Relaxed structures: F-43m ScNiSb(110) on Pm-3m BaZrO3(110)

1 cell of ScNiSb(110) on 1 of BaZrO3(110), with [1-10] along [001]; the film is strained by −2.2% and −2.2% in the plane and +1.5% along its normal. The learned potential PET-MAD placed the film on the substrate, for up to three pairs of terminations. DFT then relaxed up to 6 Å on each side of the interface, with the rest of the substrate held and the rest of the film rigid, and the same atoms of each slab alone.

The interface (7 Ba, 11 Ni, 21 O, 11 Sb, 11 Sc and 7 Zr atoms), relaxed in r2SCAN+rVV10:
68
Lattice="4.1947 0 0 0 5.9322 0 0 0 57.6" pbc="T T F"
O 2.1 4.788 6.935
Ba 0.002 0.053 7.929
O 0.003 2.798 7.876
Zr 2.099 3.191 8.001
O 2.098 1.334 9.323
O 2.096 4.259 9.649
Zr 2.097 0.036 10.933
O 0.001 5.914 10.931
Ba 0.001 2.973 10.979
O 2.097 1.483 12.431
O 2.097 4.449 12.431
Ba 0 0 13.914
O 0 2.966 13.914
Zr 2.097 2.966 13.914
O 2.097 1.483 15.397
O 2.097 4.449 15.397
O 0 0 16.88
Zr 2.097 0 16.88
Ba 0 2.966 16.88
O 2.097 1.483 18.363
O 2.097 4.449 18.363
Ba 0 0 19.846
O 0 2.966 19.846
Zr 2.097 2.966 19.846
O 2.097 1.483 21.329
O 2.097 4.449 21.329
O 0 0.012 22.806
Zr 2.097 0.006 22.814
Ba 4.194 2.975 22.791
O 2.097 4.296 24.139
O 2.096 1.327 24.446
O 4.194 2.888 25.648
Zr 2.096 3.049 25.725
Ba 4.193 0.049 25.791
O 2.096 4.714 26.883
Sb 2.093 1.69 28.694
Sc 2.094 4.668 28.837
Ni 4.191 0.248 29.061
Sc 4.19 1.579 30.999
Ni 2.093 3.076 31.021
Sb 4.19 4.537 31.005
Ni 4.19 0.085 33.178
Sb 2.092 1.583 33.169
Sc 2.092 4.533 33.165
Sc 4.189 1.562 35.339
Ni 2.093 3.046 35.339
Sb 4.19 4.546 35.339
Ni 4.19 0.08 37.515
Sb 2.092 1.58 37.515
Sc 2.092 4.529 37.515
Sc 4.189 1.562 39.69
Ni 2.093 3.046 39.691
Sb 4.19 4.546 39.691
Ni 4.19 0.08 41.867
Sb 2.092 1.58 41.867
Sc 2.092 4.529 41.866
Sc 4.189 1.562 44.042
Ni 2.093 3.046 44.043
Sb 4.19 4.546 44.042
Ni 4.191 0.082 46.196
Sb 2.092 1.581 46.199
Sc 2.094 4.53 46.197
Ni 2.094 3.054 48.341
Sc 4.192 1.571 48.387
Sb 4.189 4.538 48.356
Ni 4.193 0.179 50.371
Sc 2.092 4.569 50.486
Sb 2.093 1.623 50.688

The strained slab of F-43m ScNiSb(110) alone (11 Ni, 11 Sb and 11 Sc atoms), relaxed in r2SCAN+rVV10:
33
Lattice="4.1947 0 0 0 5.9322 0 0 0 35.84" pbc="T T F"
Sb 2.088 1.698 6.906
Sc 2.088 4.64 7.121
Ni 4.186 0.201 7.239
Sc 4.185 1.598 9.206
Ni 2.088 3.127 9.243
Sb 4.185 4.567 9.238
Ni 4.185 0.117 11.407
Sb 2.088 1.619 11.393
Sc 2.088 4.569 11.401
Sc 4.185 1.596 13.569
Ni 2.088 3.079 13.569
Sb 4.185 4.579 13.569
Ni 4.186 0.113 15.745
Sb 2.088 1.613 15.745
Sc 2.087 4.562 15.745
Sc 4.185 1.596 17.921
Ni 2.088 3.079 17.921
Sb 4.185 4.579 17.921
Ni 4.186 0.113 20.097
Sb 2.088 1.613 20.097
Sc 2.087 4.562 20.096
Sc 4.185 1.596 22.273
Ni 2.088 3.079 22.273
Sb 4.185 4.579 22.273
Ni 4.186 0.116 24.426
Sb 2.088 1.614 24.429
Sc 2.089 4.563 24.427
Sc 4.188 1.604 26.617
Ni 2.089 3.087 26.571
Sb 4.185 4.572 26.586
Ni 4.188 0.213 28.601
Sc 2.087 4.603 28.716
Sb 2.089 1.656 28.918
